Relaxed structures from a DFT study of SiH(NMe2)3 adsorbed on α-cristobalite SiO2(101) with 4.9 single silanols per nm²

They can include metastable forms and reference structures, such as a clean host or a free molecule. Learned potentials proposed many of the starting structures, and made any amorphous part.

A slab (C6H35N3O64Si33), relaxed in r2SCAN+rVV10 with the first 40 atoms held:
141
Lattice="12.8567 0 0 -2.0524 12.6918 0 0 0 29" pbc="T T F"
H 7.08 2.814 5
H 3.353 5.987 5
H -0.375 9.16 5
H 8.755 12.333 5
H 1.73 0.184 5.474
H 10.859 3.357 5.474
H 7.132 6.53 5.474
H 3.405 9.703 5.474
O 5.86 1.102 6.332
O 2.133 4.275 6.332
O 11.262 7.448 6.332
O 7.535 10.621 6.332
Si 6.589 2.542 6.355
Si 2.862 5.715 6.355
Si -0.866 8.888 6.355
Si 8.264 12.061 6.355
Si 2.254 0.294 6.843
O 9.267 0.518 6.773
Si 11.383 3.467 6.843
O 5.539 3.691 6.773
Si 7.656 6.64 6.843
O 1.812 6.864 6.773
Si 3.929 9.813 6.843
O 10.941 10.037 6.773
O 0 2.816 6.898
O 9.129 5.989 6.898
O 5.402 9.162 6.898
O 1.675 12.335 6.898
Si 5.232 0.017 7.345
O 2.383 1.84 7.29
Si 1.505 3.19 7.345
O 11.512 5.013 7.29
Si 10.634 6.363 7.345
O 7.785 8.186 7.29
Si 6.907 9.536 7.345
O 4.058 11.358 7.29
O 7.806 2.577 7.414
O 4.078 5.75 7.414
O 0.351 8.923 7.414
O 9.48 12.096 7.414
Si 5.377 4.889 7.849
Si 9.106 1.721 7.854
O 10.408 2.676 7.862
O 6.677 5.849 7.863
Si 1.651 8.065 7.856
O 2.953 9.021 7.863
Si 10.781 11.238 7.852
O -0.776 12.196 7.863
O 5.25 0.66 8.819
O 1.522 3.82 8.831
O 10.679 7.002 8.821
O 6.891 10.163 8.837
O 5.205 4.281 9.338
O 8.931 1.175 9.367
O 1.47 7.506 9.365
O 10.61 10.662 9.356
Si 4.543 0.433 10.242
O 0.002 2.194 10.245
O 9.11 5.396 10.196
Si 9.947 6.784 10.231
O 1.673 11.723 10.228
Si 0.815 3.596 10.257
O 5.401 8.557 10.295
Si 6.207 9.963 10.286
O 3.513 1.641 10.547
O 8.938 8.006 10.519
O -0.208 4.805 10.572
O 5.197 11.173 10.628
Si 8.97 1.703 10.9
Si 5.21 4.844 10.859
O 4.358 6.208 10.899
Si 1.511 8.025 10.904
Si 10.644 11.194 10.887
O 8.158 3.092 11.032
O 0.693 9.41 11.029
O 9.803 12.566 10.99
Si 8.221 4.669 11.348
O 5.678 0.442 11.385
Si 11.972 1.433 11.379
O 10.469 2.017 11.419
O 1.95 3.591 11.411
O 6.702 5.205 11.367
O 11.068 6.76 11.397
Si 4.508 7.745 11.385
O 3.002 8.33 11.433
O 7.381 9.946 11.405
Si 0.796 10.98 11.379
O -0.721 11.537 11.404
Si 3.279 2.72 11.732
Si -0.459 5.901 11.737
Si 8.698 9.067 11.719
O 8.278 0.59 11.837
O 4.547 3.722 11.822
O 0.809 6.896 11.833
O 9.974 10.06 11.832
Si 4.948 12.281 11.795
O -0.243 1.734 12.845
O 8.838 5.083 12.802
O 1.423 11.342 12.837
O 5.142 7.887 12.865
H 0.708 1.612 12.971
H 9.78 4.936 12.965
H 6.1 7.925 12.97
H 2.365 11.196 13.003
O 2.947 1.949 13.127
O -0.816 5.158 13.141
O 8.391 8.261 13.099
H 8.736 7.364 13.197
O 4.63 11.616 13.216
H 3.368 1.095 13.285
H -0.359 4.338 13.357
H 8.118 12.042 13.493
H 7.998 2.641 13.805
H 5.295 11.665 13.996
H 10.389 3.123 14.198
H 7.112 9.915 14.257
H 10.2 11.338 14.25
H 7.275 1.206 14.533
C 7.988 2.012 14.703
Si 7.746 12.556 14.834
N 9.31 1.494 15.004
C 10.29 2.556 15.133
H 5.614 9.611 15.139
C 6.565 10.149 15.168
N 6.321 11.596 15.252
C 10.332 11.638 15.29
H -1.659 12.313 15.343
H 11.27 2.145 15.374
H 7.618 2.632 15.529
N 9.134 12.284 15.787
H 9.996 3.259 15.923
H 10.574 10.74 15.872
H 7.151 9.787 16.022
H 4.599 11.458 16.454
C 5.594 11.911 16.485
H 7.535 0.295 16.603
C 11.286 0.01 17.169
H 12.135 0.692 17.319
H 6.114 11.518 17.368
H 10.38 0.535 17.475
H 9.379 11.844 17.84

A slab (C6H35N3O64Si33), relaxed in r2SCAN+rVV10 with the first 40 atoms held:
141
Lattice="12.8567 0 0 -2.0524 12.6918 0 0 0 29" pbc="T T F"
H 7.08 2.814 5
H 3.353 5.987 5
H -0.375 9.16 5
H 8.755 12.333 5
H 1.73 0.184 5.474
H 10.859 3.357 5.474
H 7.132 6.53 5.474
H 3.405 9.703 5.474
O 5.86 1.102 6.332
O 2.133 4.275 6.332
O 11.262 7.448 6.332
O 7.535 10.621 6.332
Si 6.589 2.542 6.355
Si 2.862 5.715 6.355
Si -0.866 8.888 6.355
Si 8.264 12.061 6.355
Si 2.254 0.294 6.843
O 9.267 0.518 6.773
Si 11.383 3.467 6.843
O 5.539 3.691 6.773
Si 7.656 6.64 6.843
O 1.812 6.864 6.773
Si 3.929 9.813 6.843
O 10.941 10.037 6.773
O 0 2.816 6.898
O 9.129 5.989 6.898
O 5.402 9.162 6.898
O 1.675 12.335 6.898
Si 5.232 0.017 7.345
O 2.383 1.84 7.29
Si 1.505 3.19 7.345
O 11.512 5.013 7.29
Si 10.634 6.363 7.345
O 7.785 8.186 7.29
Si 6.907 9.536 7.345
O 4.058 11.358 7.29
O 7.806 2.577 7.414
O 4.078 5.75 7.414
O 0.351 8.923 7.414
O 9.48 12.096 7.414
Si 5.372 4.891 7.847
Si 9.104 1.721 7.856
O 10.41 2.671 7.864
O 6.68 5.841 7.866
Si 1.653 8.066 7.852
O 2.953 9.023 7.862
Si 10.779 11.238 7.857
O -0.774 12.192 7.864
O 5.262 0.656 8.825
O 1.523 3.822 8.829
O 10.677 6.976 8.835
O 6.944 10.178 8.823
O 5.115 4.315 9.332
O 8.902 1.173 9.365
O 1.48 7.498 9.354
O 10.586 10.678 9.363
O 5.497 8.486 10.21
O 1.727 11.686 10.218
Si 4.582 0.4 10.259
O 0.074 2.159 10.255
Si 0.86 3.579 10.275
O 9.21 5.324 10.261
Si 10.018 6.725 10.284
Si 6.275 9.907 10.259
O 3.573 1.61 10.601
O -0.152 4.787 10.617
O 9.005 7.949 10.586
O 5.249 11.107 10.598
Si 5.639 4.499 10.85
Si 9.36 1.372 10.907
Si 1.947 7.717 10.89
Si 11.047 10.874 10.905
O 7.102 3.847 10.986
O 10.836 0.767 11.14
O -0.331 10.278 11.149
O 5.783 6.062 11.241
O 3.421 7.112 11.151
O 9.452 2.922 11.35
O 2.059 9.286 11.263
O -1.712 12.437 11.305
O 5.736 0.39 11.394
Si 12.381 1.135 11.39
O 2.024 3.586 11.398
Si 8.607 4.308 11.375
O 11.165 6.736 11.422
Si 4.978 7.457 11.357
O 7.427 9.912 11.396
Si 1.216 10.657 11.369
Si 8.753 9.047 11.746
Si 5.01 12.228 11.742
O 8.323 0.544 11.841
Si 3.344 2.726 11.754
O 4.61 3.731 11.838
Si -0.345 5.905 11.784
O 0.891 6.947 11.831
O 10.005 10.069 11.848
O 8.69 5.067 12.795
O 5.241 8.155 12.812
O 1.45 11.363 12.824
O -0.291 1.838 12.853
H 6.161 8.131 13.116
O 8.409 8.279 13.142
H 0.614 1.867 13.192
O 3.024 1.995 13.174
H -0.641 4.249 13.236
O -0.463 5.195 13.233
H 8.716 7.363 13.211
H 2.355 11.309 13.163
O 4.682 11.484 13.158
H 3.332 1.087 13.278
H 5 10.578 13.255
H 8.416 4.521 13.619
H 6.492 2.058 13.91
H 4.749 5.56 13.888
H 8.919 1.891 14.06
H 6.504 5.56 14.082
H 10.148 3.116 14.402
C 5.56 5.461 14.619
C 9.239 2.642 14.784
N 8.185 3.651 14.97
Si 6.585 2.911 15.125
H 3.375 4.053 15.132
H 6.542 0.102 15.275
N 5.476 4.191 15.316
H 5.47 6.303 15.319
H 9.483 2.136 15.726
H 9.488 5.151 15.664
C 4.159 3.984 15.895
C 8.588 4.622 15.994
H 7.795 5.35 16.157
C 6.481 0.398 16.322
N 6.413 1.84 16.443
H 4.095 2.999 16.356
H 3.951 4.741 16.661
H 3.539 12.617 16.761
H 5.307 12.683 16.841
H 8.815 4.133 16.95
C 6.344 2.299 17.815
H 6.278 3.387 17.851
H 5.46 1.892 18.324
H 7.226 1.988 18.391

A slab (C6H35N3O64Si33), relaxed in r2SCAN+rVV10 with the first 40 atoms held:
141
Lattice="12.8567 0 0 -2.0524 12.6918 0 0 0 29" pbc="T T F"
H 7.08 2.814 5
H 3.353 5.987 5
H -0.375 9.16 5
H 8.755 12.333 5
H 1.73 0.184 5.474
H 10.859 3.357 5.474
H 7.132 6.53 5.474
H 3.405 9.703 5.474
O 5.86 1.102 6.332
O 2.133 4.275 6.332
O 11.262 7.448 6.332
O 7.535 10.621 6.332
Si 6.589 2.542 6.355
Si 2.862 5.715 6.355
Si -0.866 8.888 6.355
Si 8.264 12.061 6.355
Si 2.254 0.294 6.843
O 9.267 0.518 6.773
Si 11.383 3.467 6.843
O 5.539 3.691 6.773
Si 7.656 6.64 6.843
O 1.812 6.864 6.773
Si 3.929 9.813 6.843
O 10.941 10.037 6.773
O 0 2.816 6.898
O 9.129 5.989 6.898
O 5.402 9.162 6.898
O 1.675 12.335 6.898
Si 5.232 0.017 7.345
O 2.383 1.84 7.29
Si 1.505 3.19 7.345
O 11.512 5.013 7.29
Si 10.634 6.363 7.345
O 7.785 8.186 7.29
Si 6.907 9.536 7.345
O 4.058 11.358 7.29
O 7.806 2.577 7.414
O 4.078 5.75 7.414
O 0.351 8.923 7.414
O 9.48 12.096 7.414
Si 1.645 8.064 7.847
Si 9.105 1.718 7.855
O 10.408 2.673 7.864
Si 5.378 4.894 7.856
O 6.681 5.847 7.864
O 2.953 9.013 7.866
Si 10.782 11.239 7.852
O -0.774 12.196 7.862
O 5.259 0.652 8.828
O 1.533 3.83 8.825
O 10.649 7.02 8.815
O 6.943 10.141 8.839
O 1.387 7.489 9.333
O 8.912 1.149 9.357
O 5.19 4.343 9.365
O 10.61 10.672 9.354
O 0.071 2.155 10.222
O 9.217 5.334 10.218
O 1.789 11.64 10.234
Si 4.601 0.378 10.27
Si 0.862 3.568 10.262
Si 9.982 6.765 10.256
O 5.484 8.497 10.294
Si 6.292 9.899 10.293
O 3.564 1.566 10.62
O -0.161 4.766 10.607
O 8.959 7.958 10.613
O 5.282 11.126 10.595
Si 9.384 1.354 10.895
Si 5.651 4.538 10.908
Si 1.909 7.659 10.852
Si 11.08 10.882 10.891
O 3.373 7.009 10.987
O 10.86 0.75 11.136
O 7.136 3.953 11.147
O -0.303 10.275 11.147
O 9.495 2.92 11.275
O 2.052 9.213 11.269
O -1.663 12.448 11.274
O 5.759 0.4 11.401
Si 12.406 1.128 11.37
O 2.023 3.568 11.39
Si 8.688 4.314 11.368
O 5.725 6.088 11.353
O 11.157 6.781 11.366
Si 4.874 7.468 11.391
O 7.441 9.915 11.43
Si 1.252 10.612 11.376
Si 3.345 2.708 11.75
Si -0.403 5.899 11.739
Si 5.036 12.231 11.75
O 8.34 0.561 11.846
O 4.625 3.689 11.831
O 0.88 6.88 11.835
Si 8.783 9.073 11.786
O 10.025 10.107 11.829
O -0.231 1.837 12.827
O 8.921 5.021 12.819
O 4.953 8.212 12.822
O 1.506 11.297 12.837
H 9.84 5.07 13.122
H 2.429 11.297 13.129
H 0.668 1.778 13.178
O 3.009 2.002 13.183
O -0.785 5.187 13.155
O 8.667 8.366 13.234
H 5.03 10.568 13.236
O 4.698 11.472 13.154
H 3.351 1.111 13.318
H -0.47 4.287 13.297
H 8.478 7.422 13.251
H 2.926 5.307 13.522
H 4.53 7.756 13.62
H 6.609 4.597 13.823
H 1.886 7.537 14.018
H 6.156 6.262 14.208
H 1.316 3.823 14.412
H 2.742 9.016 14.478
C 6.266 5.26 14.625
H 5.445 2.744 14.844
C 2.494 7.998 14.797
Si 3.496 5.485 14.883
N 3.721 7.223 15.013
N 5.022 4.786 15.202
H 7.062 5.289 15.38
C 1.298 3.903 15.499
C 5.134 3.413 15.658
H 1.891 8.061 15.71
H 0.297 4.226 15.813
H 4.913 8.782 15.778
H 1.473 2.896 15.907
N 2.313 4.838 15.931
H 4.178 3.057 16.042
C 4.529 7.803 16.085
H 5.374 7.156 16.315
H 5.88 3.333 16.459
H 3.942 7.948 17
C 2.423 4.951 17.37
H 3.224 5.642 17.639
H 2.647 3.983 17.841
H 1.489 5.324 17.809

A slab (C6H35N3O64Si33), relaxed in r2SCAN+rVV10 with the first 40 atoms held:
141
Lattice="12.8567 0 0 -2.0524 12.6918 0 0 0 29" pbc="T T F"
H 7.08 2.814 5
H 3.353 5.987 5
H -0.375 9.16 5
H 8.755 12.333 5
H 1.73 0.184 5.474
H 10.859 3.357 5.474
H 7.132 6.53 5.474
H 3.405 9.703 5.474
O 5.86 1.102 6.332
O 2.133 4.275 6.332
O 11.262 7.448 6.332
O 7.535 10.621 6.332
Si 6.589 2.542 6.355
Si 2.862 5.715 6.355
Si -0.866 8.888 6.355
Si 8.264 12.061 6.355
Si 2.254 0.294 6.843
O 9.267 0.518 6.773
Si 11.383 3.467 6.843
O 5.539 3.691 6.773
Si 7.656 6.64 6.843
O 1.812 6.864 6.773
Si 3.929 9.813 6.843
O 10.941 10.037 6.773
O 0 2.816 6.898
O 9.129 5.989 6.898
O 5.402 9.162 6.898
O 1.675 12.335 6.898
Si 5.232 0.017 7.345
O 2.383 1.84 7.29
Si 1.505 3.19 7.345
O 11.512 5.013 7.29
Si 10.634 6.363 7.345
O 7.785 8.186 7.29
Si 6.907 9.536 7.345
O 4.058 11.358 7.29
O 7.806 2.577 7.414
O 4.078 5.75 7.414
O 0.351 8.923 7.414
O 9.48 12.096 7.414
Si 9.104 1.723 7.845
Si 5.378 4.891 7.848
O 10.411 2.671 7.865
O 6.68 5.847 7.863
Si 1.65 8.065 7.853
O 2.953 9.019 7.864
Si 10.779 11.238 7.853
O -0.775 12.193 7.866
O 5.256 0.648 8.829
O 1.528 3.783 8.847
O 10.706 7.02 8.812
O 6.907 10.162 8.838
O 8.879 1.175 9.344
O 5.186 4.298 9.336
O 1.453 7.489 9.35
O 10.577 10.665 9.351
O 9.272 5.287 10.141
Si 10.025 6.72 10.232
O 1.751 11.666 10.237
Si 4.599 0.387 10.277
Si 0.925 3.548 10.323
O 5.461 8.521 10.289
Si 6.269 9.923 10.303
O 0.14 2.133 10.371
O 3.587 1.596 10.63
O -0.098 4.757 10.649
O 8.966 7.891 10.557
O 5.293 11.142 10.694
Si 9.405 1.367 10.858
Si 5.699 4.52 10.855
Si 1.948 7.685 10.88
Si 11.064 10.821 10.887
O 10.863 0.7 11.008
O 7.181 3.908 11.056
O 3.408 7.039 11.097
O -0.311 10.222 11.088
O 5.82 6.087 11.21
O 9.564 2.925 11.283
Si 8.718 4.301 11.304
O 2.079 9.249 11.262
O -1.713 12.365 11.35
O 5.749 0.375 11.406
Si 12.382 1.068 11.421
O 2.101 3.586 11.431
O 11.159 6.729 11.384
Si 4.945 7.435 11.382
O 7.459 9.884 11.404
Si 1.227 10.616 11.36
Si 8.766 8.992 11.726
O 8.35 0.634 11.832
Si 3.429 2.723 11.791
O 4.685 3.74 11.834
Si -0.358 5.902 11.762
O 0.89 6.923 11.841
O 10.043 9.98 11.824
Si 5.054 12.289 11.819
O 8.891 5.085 12.734
O 1.382 11.299 12.834
O 12.521 1.74 12.892
O 5.089 8.02 12.886
H 9.785 5.067 13.104
H 8.631 7.267 13.132
O 8.487 8.223 13.135
O 3.306 2.03 13.248
O -0.704 5.213 13.199
H 5.981 8.209 13.197
H 2.271 11.302 13.211
H 3.068 1.098 13.264
O 4.804 11.673 13.287
H 8.171 12.184 13.346
H -0.274 4.372 13.389
H 12.272 1.226 13.684
H 7.894 2.568 13.734
H 10.387 3.254 13.841
H 10.231 11.298 13.932
H 5.491 11.752 13.995
H 7.419 10.084 14.247
Si 10.023 0.078 14.692
H 7.4 1.163 14.673
C 8.043 2.04 14.682
N 9.44 1.674 14.883
C 10.3 2.845 14.852
C 10.505 11.692 14.911
H -1.323 12.067 14.851
H 11.305 2.612 15.197
H 5.992 9.764 15.241
C 6.951 10.292 15.207
N 11.644 0.07 15.307
N 6.739 11.732 15.365
H 7.708 2.704 15.487
H 9.889 3.623 15.505
H 10.495 10.86 15.627
H 7.594 9.881 15.996
C 11.946 0.564 16.645
H 0.064 1.064 16.663
H 5.113 11.61 16.696
C 6.12 12.038 16.651
H 8.098 0.423 16.792
H 11.187 1.276 16.971
H 9.928 12.436 17.373
H 6.698 11.62 17.486

A slab (C6H35N3O64Si33), relaxed in r2SCAN+rVV10 with the first 40 atoms held:
141
Lattice="12.8567 0 0 -2.0524 12.6918 0 0 0 29" pbc="T T F"
H 7.08 2.814 5
H 3.353 5.987 5
H -0.375 9.16 5
H 8.755 12.333 5
H 1.73 0.184 5.474
H 10.859 3.357 5.474
H 7.132 6.53 5.474
H 3.405 9.703 5.474
O 5.86 1.102 6.332
O 2.133 4.275 6.332
O 11.262 7.448 6.332
O 7.535 10.621 6.332
Si 6.589 2.542 6.355
Si 2.862 5.715 6.355
Si -0.866 8.888 6.355
Si 8.264 12.061 6.355
Si 2.254 0.294 6.843
O 9.267 0.518 6.773
Si 11.383 3.467 6.843
O 5.539 3.691 6.773
Si 7.656 6.64 6.843
O 1.812 6.864 6.773
Si 3.929 9.813 6.843
O 10.941 10.037 6.773
O 0 2.816 6.898
O 9.129 5.989 6.898
O 5.402 9.162 6.898
O 1.675 12.335 6.898
Si 5.232 0.017 7.345
O 2.383 1.84 7.29
Si 1.505 3.19 7.345
O 11.512 5.013 7.29
Si 10.634 6.363 7.345
O 7.785 8.186 7.29
Si 6.907 9.536 7.345
O 4.058 11.358 7.29
O 7.806 2.577 7.414
O 4.078 5.75 7.414
O 0.351 8.923 7.414
O 9.48 12.096 7.414
Si 9.104 1.718 7.852
O 10.407 2.672 7.865
Si 5.38 4.892 7.853
O 6.679 5.85 7.864
Si 1.652 8.067 7.853
O 2.954 9.021 7.862
Si 10.779 11.236 7.851
O -0.776 12.193 7.864
O 5.274 0.666 8.817
O 1.489 3.813 8.84
O 10.654 7.01 8.818
O 6.93 10.177 8.825
O 8.891 1.139 9.344
O 10.585 10.645 9.343
O 5.203 4.316 9.353
O 1.471 7.516 9.36
Si 4.577 0.418 10.242
O 9.203 5.335 10.232
O 5.48 8.514 10.246
O 1.727 11.699 10.191
O 0.042 2.192 10.321
Si 0.84 3.602 10.306
Si 9.982 6.757 10.256
Si 6.261 9.933 10.266
O 3.564 1.631 10.557
O 8.95 7.961 10.579
O 5.238 11.137 10.6
O -0.147 4.827 10.667
Si 9.372 1.341 10.878
Si 5.671 4.525 10.891
Si 1.936 7.74 10.896
Si 11.053 10.865 10.877
O 10.83 0.696 11.101
O -0.325 10.267 11.128
O 9.51 2.905 11.249
O 7.145 3.932 11.159
O 3.405 7.128 11.154
O -1.69 12.432 11.234
O 5.77 6.091 11.27
O 2.063 9.309 11.277
Si 1.214 10.68 11.348
O 5.718 0.418 11.389
Si 12.363 1.101 11.399
O 2.029 3.595 11.409
Si 8.701 4.294 11.377
O 11.133 6.792 11.381
Si 4.957 7.478 11.384
O 7.418 9.952 11.398
Si 3.354 2.727 11.733
Si 8.737 9.076 11.735
Si 4.996 12.261 11.743
O 8.309 0.576 11.832
O 4.619 3.732 11.83
Si -0.391 5.966 11.805
O 0.873 6.982 11.841
O 10.012 10.067 11.829
O 8.958 4.976 12.837
O 1.425 11.424 12.791
O 12.486 1.677 12.908
O 5.206 8.151 12.851
O 3.085 1.961 13.143
O 8.393 8.336 13.148
H 2.327 11.388 13.142
H 3.272 1.014 13.171
H 0.507 1.919 13.22
H 9.867 4.926 13.167
O -0.714 5.336 13.246
H 6.123 8.12 13.161
O 4.649 11.537 13.163
H 8.764 7.456 13.28
H 5.02 10.661 13.313
H 2.761 5.672 13.524
H 0.563 8.961 13.778
H -0.047 5.366 14.015
H 2.968 9.477 14.133
H 1.766 3.584 14.322
H 4.849 4.988 14.273
H -0.135 7.548 14.565
C 0.577 8.361 14.694
Si 2.405 6.227 14.852
N 1.909 7.859 14.983
C 2.88 8.932 15.082
H 0.257 3.302 15.212
C 1.216 3.829 15.23
N 0.987 5.276 15.305
C 4.996 5.323 15.3
H 5.866 5.995 15.319
H 3.865 8.535 15.326
H 0.223 9.004 15.511
N 3.808 5.991 15.792
H 5.243 4.444 15.909
H 2.585 9.649 15.858
H 1.799 3.464 16.085
H -0.732 5.171 16.516
C 0.271 5.61 16.538
H 0.175 6.688 16.648
C 3.929 6.456 17.157
H 4.778 7.143 17.272
H 0.789 5.217 17.422
H 3.026 6.99 17.459
H 4.085 5.622 17.855

The free adsorbate (C6H19N3Si), relaxed in r2SCAN+rVV10:
29
C6H19N3Si
Si 0.143 -0.185 -0.647
H 0.507 -0.721 -1.987
C -1.38 -2.5 -0.639
N -1.189 -1.151 -0.151
C -1.936 -0.882 1.059
H -1.066 -3.255 0.096
H -0.806 -2.658 -1.552
H -2.437 -2.685 -0.867
H -1.759 0.14 1.396
H -1.658 -1.565 1.875
H -3.015 -0.999 0.889
C -1.758 1.832 -0.885
N -0.405 1.438 -0.546
C 0.494 2.573 -0.485
H -2.4 0.956 -0.964
H -1.792 2.37 -1.842
H -2.175 2.5 -0.12
H 0.506 3.13 -1.433
H 1.509 2.243 -0.271
H 0.185 3.275 0.301
C 2.749 -1.051 -0.166
N 1.617 -0.245 0.234
C 1.703 0.214 1.604
H 2.634 -1.38 -1.199
H 2.864 -1.944 0.465
H 3.682 -0.478 -0.095
H 1.751 -0.623 2.316
H 2.6 0.828 1.76
H 0.833 0.824 1.855
